Relaxed structures: amorphous Al38Si37Y25 oxynitride with 29% N

A learned potential made each cell by melting and quenching, and set its density. DFT then relaxed only the atoms.

A cell of the glass (Al12N14O33Si12Y8), relaxed in r2SCAN:
79
Lattice="9.9494 0 0 0 9.9494 0 0 0 9.9494" pbc="T T T"
O 2.072 9.657 0.014
Al 0.334 6.715 0.154
Si 3.401 0.786 0.274
O 6.73 5.463 0.444
O 4.905 3.439 0.58
N 2.355 2.015 0.791
O 9.549 8.141 0.924
Al 3.235 3.57 1.165
Y 8.666 4.393 1.18
O 4.422 9.866 1.191
Y 0.308 0.553 1.257
O 0.671 5.636 1.477
O 6.872 8.57 1.525
Si 8.342 8.141 2.061
Y 5.559 5.095 2.253
N 3.005 4.617 2.674
O 0.411 3.604 2.836
Si 1.346 4.993 2.818
O 8.275 6.682 2.755
O 7.366 3.983 3.002
O 8.93 9.41 3.003
Y 5.16 9.277 3.142
O 1.407 0.915 3.2
O 5.099 7.009 3.245
O 4.928 2.919 3.375
O 1.852 8.318 3.825
N 6.718 0.727 3.875
Al 0.821 2.363 4.046
Al 6.562 2.563 3.954
O 0.822 5.742 4.163
Al 3.697 3.789 4.266
Si 2.018 9.818 4.333
Si 8.256 0.29 4.361
O 3.604 0.25 4.606
Y 8.437 5.625 4.617
N 9.158 1.767 4.687
Al 5.088 6.563 4.926
N 2.208 3.027 5.147
N 4.945 4.805 5.277
O 6.705 7.042 5.477
Y 1.5 7.192 5.625
N 7.042 3.135 5.739
O 3.785 7.33 5.806
N 8.507 9.278 5.793
N 1.323 0.125 5.877
Si 8.626 2.584 6.104
N 9.659 3.962 6.432
O 9.352 6.643 6.395
Si 1.441 3.732 6.502
Si 5.939 4.164 6.517
Si 9.763 0.082 6.693
Y 3.302 1.143 6.661
Al 7.244 8.235 6.666
O 2.178 5.143 6.97
O 5.674 9.083 7.186
Al 4.376 7.931 7.307
N 8.908 1.467 7.402
O 7.091 5.12 7.453
Al 8.963 5.366 7.509
O 1.784 2.615 7.709
O 3 8.938 7.727
N 4.834 3.699 7.771
O 0.308 9.181 8.061
Al 3.505 4.996 8.191
O 4.651 6.468 8.38
O 7.248 7.671 8.431
Si 1.724 8.715 8.68
Al 6.458 6.149 8.823
N 4.433 1.206 8.915
Si 8.48 1.796 9.021
O 6.923 2.429 9.094
Si 5.277 2.694 9.088
O 1.657 7.185 9.099
O 9.278 5.591 9.2
Al 1.42 2.957 9.409
O 2.555 4.39 9.603
Y 6.325 9.511 9.552
O 8.298 0.428 9.888
N 9.629 2.651 9.936

A cell of the glass (Al12N14O33Si12Y8), relaxed in r2SCAN:
79
Lattice="9.9494 0 0 0 9.9494 0 0 0 9.9494" pbc="T T T"
Si 0.085 3.089 0.022
O 7.717 9.514 0.003
N 1.771 2.841 0.079
Y 5.932 3.48 0.124
Si 8.561 8.164 0.283
Y 1.389 0.367 0.47
O 3.793 0.678 0.607
N 9.264 1.662 0.563
Si 4.02 8.987 0.675
O 2.713 6.159 0.809
O 9.83 4.287 1.169
O 5.423 8.463 1.247
O 6.296 1.678 1.402
O 7.055 4.611 1.596
O 4.195 3.292 1.656
Al 4.626 1.617 1.852
Y 2.239 4.128 1.92
N 2.76 8.741 1.891
N 8.464 7.937 1.956
Y 6.208 6.615 2.087
Y 7.945 0.654 2.202
Si 2.601 7.099 2.186
Al 8.548 4.173 2.43
O 1.15 0.613 2.807
N 1.193 6.553 2.949
Si 9.484 7.012 2.931
O 3.918 6.535 2.989
O 4.317 0.75 3.407
O 8.637 5.673 3.421
N 8.944 2.672 3.478
Al 2.614 9.746 3.567
O 2.061 3.025 3.913
Al 0.663 1.856 3.968
O 6.076 6.684 4.227
N 6.931 1.099 4.417
O 9.539 7.82 4.401
Si 5.368 0.613 4.736
Al 4.394 7.107 4.672
O 2.694 8.214 4.708
Al 1.229 7.232 4.791
Si 8.178 2.13 4.925
O 2.385 0.768 5.149
Al 2.984 2.428 5.354
Y 7.813 6.76 5.394
N 5.088 8.98 5.391
N 9.644 1.27 5.585
O 3.783 5.78 5.719
O 4.72 1.792 5.85
O 1.211 5.969 5.975
O 7.81 3.297 6.066
N 7.871 8.886 6.442
Si 9.333 9.69 6.523
Si 2.549 5.195 6.609
N 2.297 3.454 6.732
O 0.687 8.628 6.651
Si 6.203 8.824 6.74
Y 3.001 9.333 6.916
O 8.724 5.607 6.984
Al 0.527 2.047 7.231
O 6.069 7.234 7.176
Si 8.251 4.098 7.457
Al 5.491 1.689 7.588
O 5.425 9.886 7.73
O 9.438 0.6 7.941
O 2.016 1.137 7.934
Y 0.375 6.759 8.067
N 2.49 5.835 8.181
N 9.558 3.374 8.285
O 6.916 4.585 8.299
O 6.967 2.006 8.454
O 4.459 2.718 8.52
Al 2.739 2.753 8.472
Al 6.495 6.286 8.572
Al 8.219 1.025 9.144
N 3.429 8.294 9.159
Si 3.471 6.592 9.302
O 7.919 6.915 9.394
O 5.038 5.987 9.576
O 0.159 8.31 9.705

A cell of the glass (Al13N13O34Si11Y8), relaxed in r2SCAN:
79
Lattice="9.9218 0 0 0 9.9218 0 0 0 9.9218" pbc="T T T"
O 7.342 0.81 0.235
O 9.068 6.706 0.154
O 9.636 9.703 0.32
Al 1.336 0.449 0.477
N 3.687 4.245 0.454
N 1.634 2.193 0.966
O 5.021 0.424 1.432
O 9.059 4.523 1.632
Y 0.866 5.853 1.622
Y 7.415 6.139 1.632
O 5.268 6.381 1.576
Y 4.18 8.187 1.727
O 2.047 9.296 1.722
Al 4.171 5.078 1.955
Y 8.46 0.223 2.088
Si 1.219 2.466 2.62
O 2.859 6.159 2.675
O 6.868 8.269 2.669
N 9.486 2.056 3.024
O 9.329 6.939 2.974
O 1.518 4.045 3.107
O 7.091 4.373 3.089
Al 8.79 3.77 3.182
Si 2.022 9.646 3.36
N 2.256 1.423 3.576
N 4.469 4.145 3.558
Y 4.865 1.14 3.818
N 3.447 8.914 3.893
O 0.524 9.128 3.867
O 7.272 0.473 3.96
Si 5.988 4.111 4.249
Al 2.914 4.993 4.156
Si 6.978 8.763 4.224
Si 9.661 7.703 4.371
O 6.307 2.641 4.907
O 8.968 4.015 4.949
O 0.825 6.82 5.202
N 8.238 8.149 5.216
Al 2.386 2.068 5.31
O 4.029 6.475 5.252
Si 4.061 8.194 5.315
N 5.69 8.816 5.327
Y 8.667 1.783 5.455
O 6.472 5.227 5.476
O 2.554 3.871 5.614
O 3.98 1.53 5.759
O 0.934 1.529 6.147
Al 8.051 4.713 6.279
Al 5.164 5.864 6.545
Al 0.791 6.237 6.824
Al 7.113 8.705 6.767
N 3.44 8.516 6.868
O 7.631 0.536 7.049
Y 5.688 1.973 7.102
O 7.675 3.283 7.212
Si 2.989 4.192 7.246
O 2.266 5.618 7.397
N 4.681 4.359 7.482
N 9.007 5.774 7.465
O 5.756 7.273 7.542
Al 1.185 1.649 7.873
O 0.712 7.628 8.048
Si 4.63 8.406 8.117
N 2.374 2.955 8.223
Al 2.219 8.505 8.187
O 8.169 8.435 8.265
Si 9.102 7.122 8.539
N 5.448 9.777 8.547
O 9.509 1.807 8.571
O 1.831 0.205 8.712
Al 8.499 0.332 8.829
Y 8.776 3.944 9.238
O 5.455 2.325 9.322
Al 5.193 4.11 9.325
O 3.543 7.983 9.351
O 1.026 4.588 9.794
O 6.784 4.743 9.793
Si 5.695 0.816 9.909
Si 2.256 3.481 9.881

A cell of the glass (Al12N14O33Si12Y8), relaxed in r2SCAN:
79
Lattice="9.9494 0 0 0 9.9494 0 0 0 9.9494" pbc="T T T"
N 0.473 7.509 0.083
O 5.261 7.829 0.107
Y 5.65 0.108 0.254
N 8.42 9.601 0.29
O 1.381 1.742 0.408
O 7.854 6.956 0.411
Si 5.891 3.673 0.454
N 7.079 2.359 0.558
Y 2.234 8.935 0.61
O 4.357 3.227 0.943
Al 6.271 7.066 1.399
Y 9.582 5.657 1.545
N 6.103 5.082 1.589
Y 3.359 5.368 1.856
Si 0.995 1.626 2.013
Al 9.054 9.248 2.035
O 0.759 9.927 2.062
O 2.334 7.355 2.194
N 4.742 0.746 2.287
Al 7.862 2.089 2.289
O 9.594 2.509 2.251
O 1.471 4.638 2.441
Al 3.935 2.357 2.554
O 9.144 7.636 2.757
N 5.715 8.038 2.881
O 8.065 0.411 3.031
N 2.124 2.043 3.238
Si 6.056 4.443 3.242
O 7.211 3.256 3.453
Si 4.911 9.477 3.457
N 4.475 3.862 3.58
O 9.316 5.169 3.784
Si 2.518 7.605 3.784
Al 0.857 3.75 3.958
N 3.229 9.097 4.091
O 3.538 6.32 4.189
O 6.637 5.473 4.373
Al 9.441 6.89 4.361
Al 7.635 9.699 4.628
Al 2.205 0.701 4.67
O 1.172 7.4 4.707
Al 3.639 4.682 5.015
N 5.837 9.74 5.002
Al 8.088 4.313 5.059
Y 5.385 7.364 5.166
O 1.993 4.266 5.309
O 8.253 8.063 5.279
N 9.578 3.119 5.375
N 0.606 0.388 5.525
O 7.937 0.991 5.88
Si 9.507 1.553 6.128
O 8.938 5.885 6.15
O 3.116 0.616 6.289
Al 6.216 0.91 6.541
O 7.086 3.828 6.5
O 4.585 4.903 6.543
Si 8.106 7.181 6.723
Y 1.844 8.596 6.684
O 3.872 7.744 6.83
N 4.988 2.248 7.031
O 6.568 6.939 7.041
Y 0.655 4.272 7.106
Si 5.648 3.776 7.188
O 1.39 6.449 7.54
Si 3.612 1.437 7.596
O 8.802 7.974 7.936
N 9.549 1.851 8.009
O 2.251 2.372 7.992
O 6.762 0.547 8.208
Y 4.703 6.585 8.329
O 1.393 9.769 8.61
Si 1.092 1.421 8.748
O 5.712 4.305 8.83
O 3.925 0.51 8.922
Al 8.104 1.233 9.128
Si 1.301 6.3 9.146
O 0.5 4.905 9.426
Si 8.835 8.067 9.585
O 2.86 6.3 9.709

A cell of the glass (Al12N14O35Si13Y8), relaxed in r2SCAN:
82
Lattice="10.082 0 0 0 10.082 0 0 0 10.082" pbc="T T T"
Al 3.178 6.125 0.015
Al 1.601 1.493 0.28
N 9.18 7.238 0.373
O 1.648 9.679 0.514
Si 0.127 5.846 0.604
N 4.577 4.744 0.776
O 1.62 6.608 0.782
Al 8.638 0.96 1.139
O 10.072 1.893 1.078
N 2.268 2.9 1.235
N 6.355 7.4 1.311
Si 4.788 8.089 1.349
Si 6.366 2.66 1.628
Si 3.726 3.471 1.771
O 4.831 2.268 1.876
Al 0.659 3.216 2.096
N 10.029 4.935 2.09
Al 5.657 5.797 2.06
O 4.456 9.436 2.123
O 7.319 1.487 2.215
O 4.013 6.851 2.193
Y 0.485 8.353 2.314
O 8.897 9.782 2.336
O 6.736 4.018 2.48
O 3.631 4.026 3.348
O 8.824 7.144 3.312
Si 9.747 5.783 3.537
Al 7.742 0.375 3.616
O 0.412 2.407 3.741
N 5.993 6.033 3.885
O 0.996 9.695 4.003
O 1.033 6.489 4.132
Al 7.194 7.41 4.087
O 6.673 9.133 4.127
Al 7.029 4.572 4.178
Y 4.338 9.842 4.238
O 2.799 1.529 4.259
Y 3.692 6.188 4.336
Si 1.245 1.149 4.407
O 8.832 4.806 4.493
N 5.255 1.768 4.913
Al 3.858 2.905 4.851
O 3.166 8.119 5.07
N 7.99 1.23 5.225
O 6.996 3.692 5.721
Y 9.323 2.991 5.83
O 7.587 7.284 5.795
Si 6.58 2.049 5.851
O 3.785 4.447 5.911
O 0.889 1.273 6.026
Y 1.121 7.932 6.076
Y 7.391 9.322 6.571
O 9.526 9.057 6.904
O 3.298 1.808 6.981
O 1.173 3.506 7.039
O 0.076 6.118 7.057
O 5.019 9.255 7.129
O 5.075 6.404 7.207
Si 1.725 1.988 7.283
Si 4.129 5.073 7.425
Y 7.888 5.894 7.392
N 6.361 1.481 7.522
Al 4.609 0.813 7.73
O 8.485 3.011 7.878
Al 1.096 5.017 8.01
O 5.119 4.018 8.203
Al 5.308 7.863 8.208
O 1.835 8.617 8.238
N 2.812 5.475 8.39
N 7.189 8.013 8.605
O 1.163 1.396 8.662
Si 7.471 2.066 8.712
Y 9.756 9.03 8.94
O 3.681 0.421 9.209
Si 2.814 9.148 9.429
O 8.261 0.766 9.505
O 0.186 4.803 9.477
N 7.01 5.529 9.52
Si 5.854 4.348 9.626
N 4.027 7.905 9.807
N 6.651 2.844 10.05
Si 7.438 7.092 10.079

A cell of the glass (Al12N14O33Si12Y8), relaxed in r2SCAN:
79
Lattice="9.9494 0 0 0 9.9494 0 0 0 9.9494" pbc="T T T"
Si 9.066 0.251 0.06
O 0.706 5.033 0.145
Si 1.218 3.471 0.289
O 2.794 3.473 0.494
O 9.113 6.816 0.461
Y 2.18 6.937 0.48
N 7.908 9.159 0.75
Si 7.669 7.528 0.786
Y 5.689 5.272 1.225
O 2.627 9.024 1.175
O 7.729 4.129 1.35
N 0.412 0.586 1.465
O 3.705 5.937 1.587
O 0.386 3.228 1.737
Y 6.446 0.539 1.83
Si 1.951 0.165 2.202
N 7.185 6.743 2.241
O 8.201 1.787 2.325
Y 9.43 5.509 2.288
O 3.088 1.305 2.363
O 5.537 2.911 2.416
Si 9.826 1.835 2.525
Al 7.236 3.161 2.804
N 1.519 6.488 2.988
Al 3.93 2.611 3.244
Si 3.108 5.79 3.171
O 9.171 7.764 3.482
O 6.689 9.132 3.521
Si 7.527 7.727 3.585
N 3.121 4.173 3.652
O 1.877 9.406 3.764
O 4.22 6.688 3.991
N 0.37 1.855 4.101
O 7.974 4.087 4.136
Al 0.879 7.87 4.054
O 6.934 1.732 4.532
N 4.064 1.789 4.982
O 7.173 7.238 5.088
Al 2.865 0.308 5.303
Si 7.595 2.955 5.327
Y 2.22 3.644 5.539
Si 9.813 1.244 5.586
Al 4.103 7.121 5.678
O 3.985 8.924 5.749
Y 6.328 9.772 5.666
O 0.751 7.805 5.876
O 8.858 9.818 5.883
O 6.246 3.718 5.999
O 2.852 5.967 6.11
Si 4.969 2.549 6.275
N 8.851 2.52 6.343
N 1.399 1.022 6.438
Y 7.197 5.816 6.629
O 0.534 4.817 6.728
Al 1.362 6.397 6.787
O 5.348 6.824 6.995
O 3.826 3.409 7.073
Al 9.53 8.637 7.099
N 5.723 1.481 7.32
Al 9.662 3.513 7.607
O 8.71 7.092 7.612
O 6.572 9.131 7.963
Si 1.207 1.005 8.185
O 1.193 6.868 8.444
O 8.477 4.52 8.521
Al 5.528 7.763 8.475
N 0.031 9.751 8.597
Si 6.399 0.698 8.681
O 2.696 0.725 8.805
N 0.763 2.595 8.808
Al 9.576 6.063 8.883
Y 4.145 2.585 9.095
O 3.942 7.947 9.172
N 7.795 1.505 9.483
O 5.871 3.894 9.456
Al 7.539 3.369 9.654
O 6.521 6.896 9.677
Al 3.652 9.568 9.757
N 5.184 0.579 9.905
